Relaxed surfaces of La2AgZn3 (Fmmm)

Miller indices refer to the conventional cell with roughly a = 7.2 Å, b = 9.5 Å, c = 16.3 Å. A slab's termination, or an adsorbate's site, needn't be the most stable one. Unless it was free, the lattice is the bulk crystal's, which may come from another functional.

A (111) slab (4 Ag, 8 La and 12 Zn atoms), relaxed in r2SCAN with the first 12 atoms held:
24
Lattice="5.9398 0 0 -2.2877 8.5853 0 0 0 24.6971" pbc="T T F"
Zn 2.288 1.508 10.514
Zn 4.155 5.891 10.512
La -0.682 2.833 10.988
La 1.184 7.109 11.035
Ag 2.288 4.08 11.434
Zn -1.785 8.382 11.402
Ag 4.575 0.612 13.263
Zn 0.42 4.896 13.295
La 1.606 1.86 13.709
La 3.392 6.169 13.662
Zn 4.575 3.185 14.183
Zn 0.42 7.387 14.186
Ag 0.12 2.503 8.067
Zn 2.051 6.747 8.203
La -1.067 8.05 8.311
La 3.069 3.793 8.35
Zn 4.249 0.669 8.818
Zn 0.146 5.085 8.792
Zn 2.614 4.023 15.879
Zn -1.51 8.193 15.905
La 3.794 0.9 16.347
La -0.297 5.228 16.387
Zn 2.524 6.531 16.494
Ag 0.803 2.19 16.631

A (111) slab (4 Ag, 8 La and 12 Zn atoms), relaxed in r2SCAN with the first 12 atoms held:
24
Lattice="5.9398 0 0 -2.2877 8.5853 0 0 0 24.6971" pbc="T T F"
Ag 0.12 2.503 6.817
Zn 2.051 6.747 6.953
La 3.069 3.793 7.1
La -1.067 8.05 7.061
Zn 0.146 5.085 7.542
Zn 4.249 0.669 7.568
Zn 2.288 1.508 9.264
Zn 4.155 5.891 9.262
La -0.682 2.833 9.738
La 1.184 7.109 9.785
Ag 2.288 4.08 10.184
Zn -1.785 8.382 10.152
Ag 4.875 0.469 12.256
La 3.756 6.015 12.347
La 1.912 1.728 12.393
Zn 0.801 4.743 12.416
Zn 4.945 3.007 13.278
Zn 0.824 7.227 13.289
Zn 2.776 3.953 14.607
Zn -1.349 8.122 14.638
Zn 2.688 6.455 15.159
La 3.966 0.813 15.336
Ag 0.929 2.138 15.266
La -0.143 5.167 15.37

A (111) slab with O added as an adsorbate (8 Ag, 16 La, 1 O and 24 Zn atoms), relaxed in r2SCAN with the first 24 atoms held:
49
Lattice="3.6521 8.5853 0 -11.8796 0 0 0 0 24.6971" pbc="T T F"
Ag -5.82 2.503 6.817
Ag 0.12 2.503 6.817
Zn -3.889 6.747 6.953
Zn 2.051 6.747 6.953
La -8.811 3.793 7.1
La -2.871 3.793 7.1
La -7.007 8.05 7.061
La -1.067 8.05 7.061
Zn -5.794 5.085 7.542
Zn 0.146 5.085 7.542
Zn -7.631 0.669 7.568
Zn -1.691 0.669 7.568
Zn -9.592 1.508 9.264
Zn -3.652 1.508 9.264
Zn -7.724 5.891 9.262
Zn -1.785 5.891 9.262
La -6.622 2.833 9.738
La -0.682 2.833 9.738
La -4.756 7.109 9.785
La 1.184 7.109 9.785
Ag -9.592 4.08 10.184
Ag -3.652 4.08 10.184
Zn -7.724 8.382 10.152
Zn -1.785 8.382 10.152
Ag -6.973 0.455 12.317
Ag -1.026 0.451 12.268
La -8.113 5.965 12.343
La -9.923 1.744 12.408
La -4.001 1.718 12.39
Zn 0.791 4.743 12.403
La -2.185 6.018 12.402
Zn -5.103 4.717 12.508
Zn -5.236 7.264 13.064
Zn -0.982 2.992 13.278
Zn 0.845 7.221 13.295
Zn -6.913 3.006 13.366
Zn -7.356 8.149 14.503
Zn -3.174 3.925 14.58
Zn -9.008 3.915 14.685
Zn -1.314 8.134 14.652
Zn 2.73 6.451 15.164
La -1.986 0.82 15.329
Ag -10.911 2.11 15.274
Ag -5.072 2.157 15.261
La -0.034 5.124 15.383
Zn -2.959 6.318 15.362
La -7.982 0.52 15.548
La -5.922 5.403 15.597
O -4.58 7.031 16.315

A (111) slab with O added as an adsorbate (8 Ag, 16 La, 1 O and 24 Zn atoms), relaxed in r2SCAN with the first 24 atoms held:
49
Lattice="3.6521 8.5853 0 -11.8796 0 0 0 0 24.6971" pbc="T T F"
Ag -5.82 2.503 6.817
Ag 0.12 2.503 6.817
Zn -3.889 6.747 6.953
Zn 2.051 6.747 6.953
La -8.811 3.793 7.1
La -2.871 3.793 7.1
La -7.007 8.05 7.061
La -1.067 8.05 7.061
Zn -5.794 5.085 7.542
Zn 0.146 5.085 7.542
Zn -7.631 0.669 7.568
Zn -1.691 0.669 7.568
Zn -9.592 1.508 9.264
Zn -3.652 1.508 9.264
Zn -7.724 5.891 9.262
Zn -1.785 5.891 9.262
La -6.622 2.833 9.738
La -0.682 2.833 9.738
La -4.756 7.109 9.785
La 1.184 7.109 9.785
Ag -9.592 4.08 10.184
Ag -3.652 4.08 10.184
Zn -7.724 8.382 10.152
Zn -1.785 8.382 10.152
Ag -1.098 0.488 12.222
Ag -6.968 0.445 12.338
La -8.081 6.071 12.35
La -9.964 1.657 12.402
La -4.049 1.74 12.434
Zn 0.838 4.724 12.402
La -2.147 5.999 12.351
Zn -5.102 4.747 12.494
Zn -7.05 3.073 13.046
Zn -0.962 3.025 13.264
Zn 0.846 7.201 13.284
Zn -5.082 7.206 13.437
Zn -9.18 3.991 14.4
Zn -3.134 3.977 14.607
Zn -1.315 8.104 14.664
Zn -7.157 8.067 14.767
Zn -3.256 6.483 15.19
Zn 2.728 6.451 15.162
La -1.885 0.782 15.334
Ag -10.903 2.13 15.251
La -0.116 5.163 15.373
Ag -4.674 2.017 15.473
La -7.735 1.155 15.599
La -6.182 4.829 15.636
O -6.685 2.865 16.434

A (111) slab with O2H added as an adsorbate (8 Ag, 1 H, 16 La, 2 O and 24 Zn atoms), relaxed in r2SCAN with the first 24 atoms held:
51
Lattice="3.6521 8.5853 0 -11.8796 0 0 0 0 24.6971" pbc="T T F"
Ag -5.82 2.503 6.817
Ag 0.12 2.503 6.817
Zn -3.889 6.747 6.953
Zn 2.051 6.747 6.953
La -8.811 3.793 7.1
La -2.871 3.793 7.1
La -7.007 8.05 7.061
La -1.067 8.05 7.061
Zn -5.794 5.085 7.542
Zn 0.146 5.085 7.542
Zn -7.631 0.669 7.568
Zn -1.691 0.669 7.568
Zn -9.592 1.508 9.264
Zn -3.652 1.508 9.264
Zn -7.724 5.891 9.262
Zn -1.785 5.891 9.262
La -6.622 2.833 9.738
La -0.682 2.833 9.738
La -4.756 7.109 9.785
La 1.184 7.109 9.785
Ag -9.592 4.08 10.184
Ag -3.652 4.08 10.184
Zn -7.724 8.382 10.152
Zn -1.785 8.382 10.152
Ag -6.962 0.446 12.278
Ag -0.991 0.428 12.403
La -9.925 1.714 12.401
La -3.958 1.697 12.394
Zn -5.116 4.721 12.407
La -8.094 5.991 12.39
La -2.134 5.982 12.352
Zn 0.862 4.71 12.579
Zn -0.996 3.014 13.227
Zn 0.756 7.243 13.157
Zn -6.897 2.992 13.284
Zn -5.089 7.202 13.291
Zn -3.131 3.932 14.533
Zn -9.089 3.93 14.601
Zn -1.355 8.126 14.555
Zn -7.256 8.117 14.66
Ag -4.965 2.11 15.216
Zn -3.194 6.441 15.167
La -7.918 0.813 15.332
Ag -10.849 2.089 15.302
Zn -8.997 6.367 15.307
La -6.032 5.142 15.37
La -1.939 0.678 15.735
La -0.008 5.212 15.748
O 1.265 7.072 16.24
O -0.814 2.866 16.697
H -0.478 2.717 17.59

A (111) slab with O2H added as an adsorbate (8 Ag, 1 H, 16 La, 2 O and 24 Zn atoms), relaxed in r2SCAN with the first 24 atoms held:
51
Lattice="3.6521 8.5853 0 -11.8796 0 0 0 0 24.6971" pbc="T T F"
Ag -5.82 2.503 6.817
Ag 0.12 2.503 6.817
Zn -3.889 6.747 6.953
Zn 2.051 6.747 6.953
La -8.811 3.793 7.1
La -2.871 3.793 7.1
La -7.007 8.05 7.061
La -1.067 8.05 7.061
Zn -5.794 5.085 7.542
Zn 0.146 5.085 7.542
Zn -7.631 0.669 7.568
Zn -1.691 0.669 7.568
Zn -9.592 1.508 9.264
Zn -3.652 1.508 9.264
Zn -7.724 5.891 9.262
Zn -1.785 5.891 9.262
La -6.622 2.833 9.738
La -0.682 2.833 9.738
La -4.756 7.109 9.785
La 1.184 7.109 9.785
Ag -9.592 4.08 10.184
Ag -3.652 4.08 10.184
Zn -7.724 8.382 10.152
Zn -1.785 8.382 10.152
Ag -6.979 0.43 12.304
Ag -1.061 0.465 12.253
La -2.151 5.997 12.348
La -9.937 1.689 12.399
La -4.016 1.714 12.378
Zn 0.834 4.718 12.423
La -8.088 6.025 12.357
Zn -5.104 4.729 12.474
Zn -6.935 2.999 13.217
Zn -0.978 3.002 13.28
Zn 0.849 7.199 13.298
Zn -5.106 7.21 13.414
Zn -9.177 3.973 14.463
Zn -3.154 3.981 14.581
Zn -1.345 8.09 14.633
Zn -7.209 8.063 14.73
Ag -10.949 2.12 15.235
Ag -4.877 2.084 15.209
Zn 2.714 6.425 15.19
Zn -3.298 6.483 15.169
La -1.928 0.771 15.353
La -0.135 5.156 15.377
La -6.126 4.99 15.508
La -7.829 1.036 15.661
O -7.572 3.343 17.036
H -8.513 3.566 17.165
O -7.417 2.017 17.673

A (111) slab (8 Ag, 16 La and 24 Zn atoms), relaxed in r2SCAN with the first 24 atoms held:
48
Lattice="3.6521 8.5853 0 -11.8796 0 0 0 0 24.6971" pbc="T T F"
Ag -5.82 2.503 6.817
Ag 0.12 2.503 6.817
Zn -3.889 6.747 6.953
Zn 2.051 6.747 6.953
La -8.811 3.793 7.1
La -2.871 3.793 7.1
La -7.007 8.05 7.061
La -1.067 8.05 7.061
Zn -5.794 5.085 7.542
Zn 0.146 5.085 7.542
Zn -7.631 0.669 7.568
Zn -1.691 0.669 7.568
Zn -9.592 1.508 9.264
Zn -3.652 1.508 9.264
Zn -7.724 5.891 9.262
Zn -1.785 5.891 9.262
La -6.622 2.833 9.738
La -0.682 2.833 9.738
La -4.756 7.109 9.785
La 1.184 7.109 9.785
Ag -9.592 4.08 10.184
Ag -3.652 4.08 10.184
Zn -7.724 8.382 10.152
Zn -1.785 8.382 10.152
Ag -6.997 0.464 12.257
Ag -1.055 0.463 12.258
La -8.102 6.013 12.35
La -9.965 1.729 12.399
La -4.022 1.729 12.395
Zn -5.12 4.74 12.423
Zn 0.82 4.741 12.423
La -2.165 6.011 12.35
Zn -6.924 3.008 13.278
Zn -0.984 3.007 13.274
Zn -5.105 7.228 13.293
Zn 0.833 7.226 13.293
Zn -9.1 3.961 14.592
Zn -3.159 3.96 14.591
Zn -7.288 8.128 14.638
Zn -1.344 8.128 14.635
Zn -3.242 6.461 15.155
Zn 2.695 6.463 15.157
La -7.911 0.815 15.334
La -1.974 0.82 15.33
Ag -10.949 2.144 15.27
Ag -5.012 2.147 15.259
La -6.07 5.175 15.369
La -0.136 5.171 15.369

A (102) slab (8 Ag, 16 La and 24 Zn atoms), relaxed in r2SCAN with the first 24 atoms held:
48
Lattice="9.3151 0 0 4.6575 10.941 0 0 0 24.7526" pbc="T T F"
Zn 2.276 1.982 10.544
Zn 7.039 1.982 10.544
Ag 4.658 7.454 10.545
Zn 9.315 7.515 10.601
La 2.329 5.234 11.014
La 6.986 5.234 11.014
La 9.315 10.748 10.967
La 4.658 10.661 11.062
Zn 9.315 2.952 11.428
Ag 4.658 3.013 11.484
Zn 7.039 8.485 11.485
Zn 11.591 8.485 11.485
Zn 4.658 5.032 13.324
Ag 9.315 4.97 13.269
Zn 7.039 10.439 13.267
Zn 11.591 10.439 13.267
La 2.329 2.75 13.738
La 6.986 2.75 13.738
La 4.658 8.264 13.691
La 9.315 8.177 13.786
Zn 4.658 0.468 14.152
Ag 9.315 0.529 14.207
Zn 6.933 6.001 14.209
Zn 11.697 6.001 14.209
Ag 9.315 9.837 8.052
Zn 2.371 4.262 8.16
Zn 6.944 4.262 8.16
Zn 4.658 9.742 8.187
La 9.315 2.163 8.334
La 4.658 2.123 8.382
La 6.987 7.635 8.369
La 11.644 7.635 8.369
Zn 4.658 5.318 8.782
Ag 9.315 5.376 8.79
Zn 6.925 10.79 8.843
Zn 11.705 10.79 8.843
Zn 6.925 8.135 15.909
Zn 11.705 8.135 15.909
Ag 4.658 2.607 15.963
Zn 9.315 2.666 15.971
La 2.329 0.349 16.383
La 6.986 0.349 16.383
La 4.658 5.821 16.419
La 9.315 5.86 16.37
Zn 2.287 3.722 16.593
Zn 7.029 3.722 16.593
Zn 4.658 9.183 16.566
Ag 9.315 9.088 16.7

A (102) slab with O added as an adsorbate (8 Ag, 16 La, 1 O and 24 Zn atoms), relaxed in r2SCAN with the first 24 atoms held:
49
Lattice="9.3151 0 0 4.6575 10.941 0 0 0 24.7526" pbc="T T F"
Ag 9.315 9.837 6.802
Zn 2.371 4.262 6.91
Zn 6.944 4.262 6.91
Zn 4.658 9.742 6.937
La 4.658 2.123 7.132
La 9.315 2.163 7.084
La 6.987 7.635 7.119
La 11.644 7.635 7.119
Zn 4.658 5.318 7.532
Ag 9.315 5.376 7.54
Zn 6.925 10.79 7.593
Zn 11.705 10.79 7.593
Zn 2.276 1.982 9.294
Zn 7.039 1.982 9.294
Ag 4.658 7.454 9.295
Zn 9.315 7.515 9.351
La 9.315 10.748 9.717
La 2.329 5.234 9.764
La 6.986 5.234 9.764
La 4.658 10.661 9.812
Ag 4.658 3.013 10.234
Zn 9.315 2.952 10.178
Zn 7.039 8.485 10.235
Zn 11.591 8.485 10.235
Zn 11.599 10.011 12.346
Zn 7.045 10.096 12.298
La 2.337 2.428 12.442
La 6.979 2.352 12.383
Ag 9.298 4.59 12.382
La 4.709 7.876 12.352
Zn 4.674 4.645 12.485
La 9.258 7.788 12.453
Zn 11.687 5.729 13.049
Zn 4.684 0.026 13.228
Ag 9.322 0.136 13.186
Zn 6.916 5.545 13.454
Zn 11.706 8.047 14.441
Ag 4.671 2.455 14.669
Zn 9.281 2.493 14.67
Zn 6.917 7.852 14.726
Zn 7.029 3.609 15.22
Zn 4.655 8.945 15.22
La 2.325 0.092 15.307
La 7.014 0.171 15.32
Ag 9.326 8.903 15.288
Zn 2.281 3.228 15.47
La 4.342 5.602 15.606
La 9.612 5.629 15.57
O 2.307 5.038 16.32

A (102) slab with O2H added as an adsorbate (8 Ag, 1 H, 16 La, 2 O and 24 Zn atoms), relaxed in r2SCAN with the first 24 atoms held:
51
Lattice="9.3151 0 0 4.6575 10.941 0 0 0 24.7526" pbc="T T F"
Ag 9.315 9.837 6.802
Zn 2.371 4.262 6.91
Zn 6.944 4.262 6.91
Zn 4.658 9.742 6.937
La 4.658 2.123 7.132
La 9.315 2.163 7.084
La 6.987 7.635 7.119
La 11.644 7.635 7.119
Zn 4.658 5.318 7.532
Ag 9.315 5.376 7.54
Zn 6.925 10.79 7.593
Zn 11.705 10.79 7.593
Zn 2.276 1.982 9.294
Zn 7.039 1.982 9.294
Ag 4.658 7.454 9.295
Zn 9.315 7.515 9.351
La 9.315 10.748 9.717
La 2.329 5.234 9.764
La 6.986 5.234 9.764
La 4.658 10.661 9.812
Ag 4.658 3.013 10.234
Zn 9.315 2.952 10.178
Zn 7.039 8.485 10.235
Zn 11.591 8.485 10.235
La 2.337 2.313 12.33
La 6.972 2.328 12.367
Ag 9.294 4.528 12.392
La 4.665 7.817 12.363
Zn 7.046 9.996 12.366
Zn 11.587 9.987 12.365
Zn 4.655 4.604 12.496
La 9.303 7.706 12.455
Zn 4.668 0 13.235
Ag 9.314 0.085 13.195
Zn 2.357 5.531 13.292
Zn 6.923 5.542 13.452
Zn 11.695 8.05 14.461
Ag 4.69 2.455 14.616
Zn 9.293 2.478 14.612
Zn 6.904 7.879 14.667
Zn 2.289 3.44 15.078
Zn 7.048 3.625 15.189
Ag 9.299 8.947 15.235
Zn 4.648 8.964 15.216
La 2.312 0.154 15.338
La 7 0.173 15.334
La 4.454 5.627 15.551
La 9.576 5.684 15.73
O 11.742 6.402 17.124
H 11.58 7.359 17.212
O 10.574 5.774 17.777

A (102) slab with O2H added as an adsorbate (8 Ag, 1 H, 16 La, 2 O and 24 Zn atoms), relaxed in r2SCAN with the first 24 atoms held:
51
Lattice="9.3151 0 0 4.6575 10.941 0 0 0 24.7526" pbc="T T F"
Ag 9.315 9.837 6.802
Zn 2.371 4.262 6.91
Zn 6.944 4.262 6.91
Zn 4.658 9.742 6.937
La 4.658 2.123 7.132
La 9.315 2.163 7.084
La 6.987 7.635 7.119
La 11.644 7.635 7.119
Zn 4.658 5.318 7.532
Ag 9.315 5.376 7.54
Zn 6.925 10.79 7.593
Zn 11.705 10.79 7.593
Zn 2.276 1.982 9.294
Zn 7.039 1.982 9.294
Ag 4.658 7.454 9.295
Zn 9.315 7.515 9.351
La 9.315 10.748 9.717
La 2.329 5.234 9.764
La 6.986 5.234 9.764
La 4.658 10.661 9.812
Ag 4.658 3.013 10.234
Zn 9.315 2.952 10.178
Zn 7.039 8.485 10.235
Zn 11.591 8.485 10.235
Zn 7.048 10.104 12.233
La 2.366 2.357 12.355
Ag 9.321 4.556 12.387
La 4.642 7.866 12.357
Zn 11.564 10.025 12.355
La 6.917 2.43 12.525
Zn 4.609 4.654 12.483
La 9.317 7.729 12.457
Ag 9.292 0.1 13.131
Zn 6.928 5.617 13.122
Zn 4.64 0.03 13.23
Zn 11.674 5.559 13.411
Zn 9.337 2.425 14.523
Zn 11.677 7.837 14.647
Zn 6.889 7.871 14.644
Ag 4.642 2.452 14.766
Zn 2.244 3.582 15.147
Zn 4.621 8.981 15.14
Ag 9.275 8.916 15.207
La 2.28 0.182 15.274
La 11.613 10.925 15.369
Zn 7.073 3.086 15.544
La 4.849 5.688 15.617
La 8.862 5.625 15.804
O 6.803 6.337 16.271
O 7.983 3.894 17.175
H 7.337 4.192 17.823
